Relaxed structures from a DFT study of Ag on Ru's site at the basal ⟨a⟩ edge dislocation in Ru (P63/mmc)

They can include metastable forms and reference structures, such as a clean host or a free molecule. Learned potentials proposed many of the starting structures, and made any amorphous part.

The host alone in the perfect supercell (Ru256), relaxed in PBEsol:
256
Lattice="21.528 0 0 10.764 16.9908 0 0 0 9.3219" pbc="T T T"
Ru 1.346 2.124 0.775
Ru 4.036 2.124 0.775
Ru 6.728 2.124 0.775
Ru 9.418 2.124 0.775
Ru 12.11 2.124 0.775
Ru 14.8 2.124 0.775
Ru 17.491 2.124 0.775
Ru 20.183 2.124 0.775
Ru 4.037 6.372 0.775
Ru 6.727 6.372 0.775
Ru 9.418 6.372 0.775
Ru 12.11 6.372 0.775
Ru 14.801 6.372 0.775
Ru 17.491 6.372 0.775
Ru 20.183 6.372 0.775
Ru 22.873 6.372 0.775
Ru 6.728 10.619 0.775
Ru 9.418 10.619 0.775
Ru 12.11 10.619 0.775
Ru 14.8 10.619 0.775
Ru 17.491 10.619 0.775
Ru 20.183 10.619 0.775
Ru 22.873 10.619 0.775
Ru 25.564 10.619 0.775
Ru 9.419 14.867 0.775
Ru 12.109 14.867 0.775
Ru 14.8 14.867 0.775
Ru 17.491 14.867 0.775
Ru 20.182 14.867 0.775
Ru 22.873 14.867 0.775
Ru 25.564 14.867 0.775
Ru 28.255 14.867 0.775
Ru 0 0 1.555
Ru 2.691 0 1.555
Ru 5.382 0 1.555
Ru 8.073 0 1.555
Ru 10.764 0 1.555
Ru 13.455 0 1.555
Ru 16.146 0 1.555
Ru 18.837 0 1.555
Ru 2.691 4.248 1.555
Ru 5.382 4.248 1.555
Ru 8.073 4.248 1.555
Ru 10.764 4.248 1.555
Ru 13.455 4.248 1.555
Ru 16.146 4.248 1.555
Ru 18.837 4.248 1.555
Ru 21.528 4.248 1.555
Ru 5.382 8.495 1.555
Ru 8.073 8.495 1.555
Ru 10.764 8.495 1.555
Ru 13.455 8.495 1.555
Ru 16.146 8.495 1.555
Ru 18.837 8.495 1.555
Ru 21.528 8.495 1.555
Ru 24.219 8.495 1.555
Ru 8.073 12.743 1.555
Ru 10.764 12.743 1.555
Ru 13.455 12.743 1.555
Ru 16.146 12.743 1.555
Ru 18.837 12.743 1.555
Ru 21.528 12.743 1.555
Ru 24.219 12.743 1.555
Ru 26.91 12.743 1.555
Ru 2.691 2.124 3.106
Ru 5.382 2.124 3.106
Ru 8.073 2.124 3.106
Ru 10.764 2.124 3.106
Ru 13.455 2.124 3.106
Ru 16.146 2.124 3.106
Ru 18.837 2.124 3.106
Ru 21.528 2.124 3.106
Ru 5.382 6.372 3.106
Ru 8.073 6.372 3.106
Ru 10.764 6.372 3.106
Ru 13.455 6.372 3.106
Ru 16.146 6.372 3.106
Ru 18.837 6.372 3.106
Ru 21.528 6.372 3.106
Ru 24.219 6.372 3.106
Ru 8.073 10.619 3.106
Ru 10.764 10.619 3.106
Ru 13.455 10.619 3.106
Ru 16.146 10.619 3.106
Ru 18.837 10.619 3.106
Ru 21.528 10.619 3.106
Ru 24.219 10.619 3.106
Ru 26.91 10.619 3.106
Ru 10.764 14.867 3.106
Ru 13.455 14.867 3.106
Ru 16.146 14.867 3.106
Ru 18.837 14.867 3.106
Ru 21.528 14.867 3.106
Ru 24.219 14.867 3.106
Ru 26.91 14.867 3.106
Ru 29.601 14.867 3.106
Ru 1.345 0 3.886
Ru 4.037 0 3.886
Ru 6.727 0 3.886
Ru 9.418 0 3.886
Ru 12.11 0 3.886
Ru 14.8 0 3.886
Ru 17.491 0 3.886
Ru 20.183 0 3.886
Ru 4.037 4.248 3.886
Ru 6.728 4.248 3.886
Ru 9.418 4.248 3.886
Ru 12.11 4.248 3.886
Ru 14.8 4.248 3.886
Ru 17.491 4.248 3.886
Ru 20.183 4.248 3.886
Ru 22.873 4.248 3.886
Ru 6.728 8.495 3.886
Ru 9.419 8.495 3.886
Ru 12.11 8.495 3.886
Ru 14.8 8.495 3.886
Ru 17.491 8.495 3.886
Ru 20.183 8.495 3.886
Ru 22.873 8.495 3.886
Ru 25.565 8.495 3.886
Ru 9.418 12.743 3.886
Ru 12.11 12.743 3.886
Ru 14.8 12.743 3.886
Ru 17.491 12.743 3.886
Ru 20.182 12.743 3.886
Ru 22.873 12.743 3.886
Ru 25.564 12.743 3.886
Ru 28.255 12.743 3.886
Ru 1.346 2.124 5.436
Ru 4.036 2.124 5.436
Ru 6.728 2.124 5.436
Ru 9.418 2.124 5.436
Ru 12.11 2.124 5.436
Ru 14.8 2.124 5.436
Ru 17.491 2.124 5.436
Ru 20.183 2.124 5.436
Ru 4.037 6.372 5.436
Ru 6.727 6.372 5.436
Ru 9.418 6.372 5.436
Ru 12.11 6.372 5.436
Ru 14.801 6.372 5.436
Ru 17.491 6.372 5.436
Ru 20.183 6.372 5.436
Ru 22.873 6.372 5.436
Ru 6.728 10.619 5.436
Ru 9.418 10.619 5.436
Ru 12.11 10.619 5.436
Ru 14.8 10.619 5.436
Ru 17.491 10.619 5.436
Ru 20.183 10.619 5.436
Ru 22.873 10.619 5.436
Ru 25.564 10.619 5.436
Ru 9.419 14.867 5.436
Ru 12.109 14.867 5.436
Ru 14.8 14.867 5.436
Ru 17.491 14.867 5.436
Ru 20.182 14.867 5.436
Ru 22.873 14.867 5.436
Ru 25.564 14.867 5.436
Ru 28.255 14.867 5.436
Ru 0 0 6.216
Ru 2.691 0 6.216
Ru 5.382 0 6.216
Ru 8.073 0 6.216
Ru 10.764 0 6.216
Ru 13.455 0 6.216
Ru 16.146 0 6.216
Ru 18.837 0 6.216
Ru 2.691 4.248 6.216
Ru 5.382 4.248 6.216
Ru 8.073 4.248 6.216
Ru 10.764 4.248 6.216
Ru 13.455 4.248 6.216
Ru 16.146 4.248 6.216
Ru 18.837 4.248 6.216
Ru 21.528 4.248 6.216
Ru 5.382 8.495 6.216
Ru 8.073 8.495 6.216
Ru 10.764 8.495 6.216
Ru 13.455 8.495 6.216
Ru 16.146 8.495 6.216
Ru 18.837 8.495 6.216
Ru 21.528 8.495 6.216
Ru 24.219 8.495 6.216
Ru 8.073 12.743 6.216
Ru 10.764 12.743 6.216
Ru 13.455 12.743 6.216
Ru 16.146 12.743 6.216
Ru 18.837 12.743 6.216
Ru 21.528 12.743 6.216
Ru 24.219 12.743 6.216
Ru 26.91 12.743 6.216
Ru 2.691 2.124 7.767
Ru 5.382 2.124 7.767
Ru 8.073 2.124 7.767
Ru 10.764 2.124 7.767
Ru 13.455 2.124 7.767
Ru 16.146 2.124 7.767
Ru 18.837 2.124 7.767
Ru 21.528 2.124 7.767
Ru 5.382 6.372 7.767
Ru 8.073 6.372 7.767
Ru 10.764 6.372 7.767
Ru 13.455 6.372 7.767
Ru 16.146 6.372 7.767
Ru 18.837 6.372 7.767
Ru 21.528 6.372 7.767
Ru 24.219 6.372 7.767
Ru 8.073 10.619 7.767
Ru 10.764 10.619 7.767
Ru 13.455 10.619 7.767
Ru 16.146 10.619 7.767
Ru 18.837 10.619 7.767
Ru 21.528 10.619 7.767
Ru 24.219 10.619 7.767
Ru 26.91 10.619 7.767
Ru 10.764 14.867 7.767
Ru 13.455 14.867 7.767
Ru 16.146 14.867 7.767
Ru 18.837 14.867 7.767
Ru 21.528 14.867 7.767
Ru 24.219 14.867 7.767
Ru 26.91 14.867 7.767
Ru 29.601 14.867 7.767
Ru 1.345 0 8.547
Ru 4.037 0 8.547
Ru 6.727 0 8.547
Ru 9.418 0 8.547
Ru 12.11 0 8.547
Ru 14.8 0 8.547
Ru 17.491 0 8.547
Ru 20.183 0 8.547
Ru 4.037 4.248 8.547
Ru 6.728 4.248 8.547
Ru 9.418 4.248 8.547
Ru 12.11 4.248 8.547
Ru 14.8 4.248 8.547
Ru 17.491 4.248 8.547
Ru 20.183 4.248 8.547
Ru 22.873 4.248 8.547
Ru 6.728 8.495 8.547
Ru 9.419 8.495 8.547
Ru 12.11 8.495 8.547
Ru 14.8 8.495 8.547
Ru 17.491 8.495 8.547
Ru 20.183 8.495 8.547
Ru 22.873 8.495 8.547
Ru 25.565 8.495 8.547
Ru 9.418 12.743 8.547
Ru 12.11 12.743 8.547
Ru 14.8 12.743 8.547
Ru 17.491 12.743 8.547
Ru 20.182 12.743 8.547
Ru 22.873 12.743 8.547
Ru 25.564 12.743 8.547
Ru 28.255 12.743 8.547

The defect in the perfect supercell (AgRu255), relaxed in PBEsol with the first 18 atoms held:
256
Lattice="21.528 0 0 10.764 16.9908 0 0 0 9.3219" pbc="T T T"
Ru 9.419 6.372 0.775
Ru 12.11 6.372 0.775
Ru 20.183 10.619 0.775
Ru 22.874 10.619 0.775
Ru 10.764 0 1.555
Ru 10.764 4.248 1.555
Ru 21.528 12.743 1.555
Ru 10.764 2.124 3.106
Ru 21.528 14.867 3.106
Ru 9.419 6.372 5.436
Ru 12.11 6.372 5.436
Ru 20.183 10.619 5.436
Ru 22.874 10.619 5.436
Ru 10.764 0 6.216
Ru 10.764 4.248 6.216
Ru 21.528 12.743 6.216
Ru 10.764 2.124 7.767
Ru 21.528 14.867 7.767
Ru 4.042 2.131 0.771
Ru 6.73 2.123 0.775
Ru 9.419 2.123 0.773
Ru 12.109 2.123 0.774
Ru 14.799 2.122 0.776
Ru 17.488 2.13 0.772
Ru 20.167 2.178 0.763
Ru 22.891 2.177 0.763
Ru 4.039 6.375 0.774
Ru 6.728 6.371 0.774
Ru 14.8 6.371 0.774
Ru 17.49 6.374 0.774
Ru 20.181 6.377 0.773
Ru 22.875 6.377 0.773
Ru 6.726 10.616 0.773
Ru 9.418 10.613 0.773
Ru 12.112 10.613 0.773
Ru 14.803 10.616 0.774
Ru 17.493 10.619 0.774
Ru 25.565 10.619 0.774
Ru 9.403 14.813 0.763
Ru 12.127 14.813 0.763
Ru 14.806 14.86 0.771
Ru 17.494 14.869 0.775
Ru 20.182 14.868 0.773
Ru 22.873 14.867 0.774
Ru 25.563 14.868 0.776
Ru 28.252 14.859 0.772
Ag 0.003 -0.001 1.553
Ru 2.732 0.001 1.55
Ru 5.371 0.001 1.551
Ru 8.08 0 1.554
Ru 13.45 0 1.554
Ru 16.16 -0.001 1.552
Ru 5.385 4.249 1.554
Ru 8.076 4.247 1.554
Ru 13.454 4.246 1.554
Ru 16.146 4.249 1.554
Ru 2.7 4.257 1.553
Ru 18.83 4.257 1.554
Ru 21.529 4.251 1.553
Ru 5.383 8.496 1.554
Ru 8.074 8.49 1.554
Ru 10.766 8.5 1.555
Ru 13.456 8.49 1.554
Ru 16.147 8.495 1.555
Ru 18.838 8.501 1.554
Ru 21.529 8.491 1.556
Ru 24.221 8.5 1.554
Ru 8.067 12.732 1.554
Ru 10.766 12.739 1.553
Ru 13.465 12.733 1.553
Ru 16.148 12.741 1.554
Ru 18.841 12.744 1.554
Ru 24.218 12.743 1.554
Ru 26.91 12.741 1.554
Ru 29.565 16.989 1.55
Ru 2.689 2.123 3.102
Ru 5.384 2.127 3.104
Ru 8.073 2.124 3.103
Ru 13.455 2.124 3.104
Ru 16.145 2.125 3.104
Ru 18.84 2.122 3.103
Ru 21.529 2.178 3.123
Ru 5.382 6.372 3.104
Ru 8.073 6.371 3.104
Ru 10.765 6.367 3.105
Ru 13.456 6.371 3.105
Ru 16.146 6.371 3.104
Ru 18.837 6.37 3.104
Ru 21.528 6.377 3.106
Ru 24.22 6.37 3.104
Ru 8.073 10.62 3.104
Ru 10.764 10.613 3.105
Ru 13.456 10.62 3.104
Ru 16.147 10.619 3.104
Ru 18.837 10.62 3.105
Ru 21.529 10.623 3.105
Ru 24.219 10.62 3.104
Ru 26.91 10.619 3.105
Ru 10.765 14.811 3.123
Ru 13.453 14.868 3.102
Ru 16.148 14.865 3.103
Ru 18.838 14.867 3.103
Ru 24.219 14.866 3.104
Ru 26.909 14.864 3.105
Ru 29.605 14.868 3.103
Ru 1.367 0 3.915
Ru 4.043 0 3.881
Ru 6.73 0 3.883
Ru 9.418 0 3.885
Ru 12.112 -0.001 3.885
Ru 14.8 0 3.883
Ru 17.488 -0.001 3.881
Ru 20.166 -0.001 3.916
Ru 4.038 4.246 3.883
Ru 6.73 4.248 3.884
Ru 9.419 4.247 3.885
Ru 12.111 4.247 3.885
Ru 14.8 4.247 3.884
Ru 17.492 4.246 3.882
Ru 20.179 4.257 3.889
Ru 22.879 4.258 3.889
Ru 6.729 8.494 3.884
Ru 9.42 8.489 3.884
Ru 12.111 8.49 3.885
Ru 14.802 8.494 3.884
Ru 17.493 8.496 3.884
Ru 20.184 8.501 3.884
Ru 22.874 8.501 3.884
Ru 25.565 8.496 3.884
Ru 9.415 12.732 3.888
Ru 12.115 12.733 3.889
Ru 14.803 12.744 3.882
Ru 17.494 12.743 3.884
Ru 20.183 12.743 3.886
Ru 22.875 12.744 3.886
Ru 25.564 12.743 3.885
Ru 28.257 12.744 3.883
Ru 4.037 2.124 5.433
Ru 6.729 2.124 5.434
Ru 9.419 2.123 5.435
Ru 12.109 2.123 5.436
Ru 14.799 2.123 5.434
Ru 17.492 2.125 5.433
Ru 20.182 2.132 5.437
Ru 22.876 2.132 5.436
Ru 4.038 6.373 5.434
Ru 6.728 6.371 5.435
Ru 14.801 6.37 5.434
Ru 17.491 6.373 5.433
Ru 20.182 6.376 5.436
Ru 22.875 6.376 5.436
Ru 6.727 10.617 5.434
Ru 9.419 10.615 5.435
Ru 12.111 10.615 5.436
Ru 14.803 10.617 5.433
Ru 17.492 10.62 5.434
Ru 25.565 10.62 5.434
Ru 9.418 14.857 5.437
Ru 12.112 14.858 5.436
Ru 14.801 14.866 5.433
Ru 17.493 14.867 5.434
Ru 20.182 14.868 5.436
Ru 22.873 14.868 5.436
Ru 25.564 14.867 5.434
Ru 28.256 14.866 5.434
Ru 0.002 0 6.212
Ru 2.68 -0.001 6.216
Ru 5.386 0 6.215
Ru 8.074 0 6.215
Ru 13.456 0 6.215
Ru 16.144 -0.001 6.215
Ru 18.851 -0.001 6.216
Ru 5.385 4.248 6.214
Ru 8.075 4.247 6.215
Ru 13.455 4.247 6.215
Ru 16.145 4.247 6.215
Ru 21.529 4.248 6.216
Ru 2.694 4.252 6.214
Ru 18.836 4.25 6.214
Ru 5.383 8.495 6.214
Ru 8.074 8.494 6.215
Ru 10.765 8.492 6.217
Ru 13.457 8.493 6.215
Ru 16.147 8.495 6.214
Ru 18.838 8.496 6.215
Ru 21.529 8.498 6.217
Ru 24.221 8.497 6.215
Ru 8.073 12.739 6.214
Ru 10.765 12.742 6.217
Ru 13.458 12.739 6.214
Ru 16.149 12.742 6.214
Ru 18.838 12.743 6.215
Ru 24.219 12.743 6.215
Ru 26.909 12.742 6.215
Ru 2.697 2.129 7.761
Ru 5.385 2.124 7.762
Ru 8.074 2.124 7.765
Ru 13.454 2.123 7.765
Ru 16.144 2.123 7.763
Ru 18.833 2.129 7.762
Ru 21.529 2.123 7.771
Ru 5.383 6.373 7.764
Ru 8.073 6.371 7.765
Ru 10.765 6.371 7.766
Ru 13.456 6.37 7.766
Ru 16.146 6.372 7.764
Ru 18.836 6.376 7.764
Ru 21.529 6.371 7.765
Ru 24.221 6.376 7.765
Ru 8.072 10.615 7.765
Ru 10.765 10.619 7.766
Ru 13.457 10.615 7.764
Ru 16.148 10.618 7.764
Ru 18.837 10.62 7.765
Ru 21.528 10.62 7.766
Ru 24.219 10.62 7.765
Ru 26.91 10.618 7.765
Ru 10.766 14.867 7.771
Ru 13.461 14.861 7.762
Ru 16.15 14.866 7.763
Ru 18.839 14.867 7.765
Ru 24.218 14.866 7.766
Ru 26.908 14.867 7.763
Ru 29.597 14.861 7.762
Ru 1.369 0 8.514
Ru 4.042 -0.001 8.547
Ru 6.731 0 8.543
Ru 9.418 0 8.545
Ru 12.111 0 8.546
Ru 14.8 -0.001 8.544
Ru 17.49 -0.001 8.548
Ru 20.164 -0.001 8.515
Ru 4.041 4.249 8.545
Ru 6.729 4.248 8.545
Ru 9.419 4.248 8.546
Ru 12.11 4.247 8.546
Ru 14.801 4.247 8.545
Ru 17.489 4.248 8.545
Ru 20.18 4.258 8.539
Ru 22.878 4.258 8.539
Ru 6.728 8.494 8.545
Ru 9.419 8.489 8.546
Ru 12.111 8.489 8.546
Ru 14.803 8.493 8.546
Ru 17.492 8.496 8.545
Ru 20.184 8.501 8.546
Ru 22.875 8.501 8.546
Ru 25.566 8.497 8.545
Ru 9.417 12.731 8.539
Ru 12.115 12.731 8.539
Ru 14.805 12.741 8.546
Ru 17.494 12.743 8.546
Ru 20.184 12.743 8.546
Ru 22.874 12.743 8.546
Ru 25.565 12.742 8.546
Ru 28.254 12.741 8.545
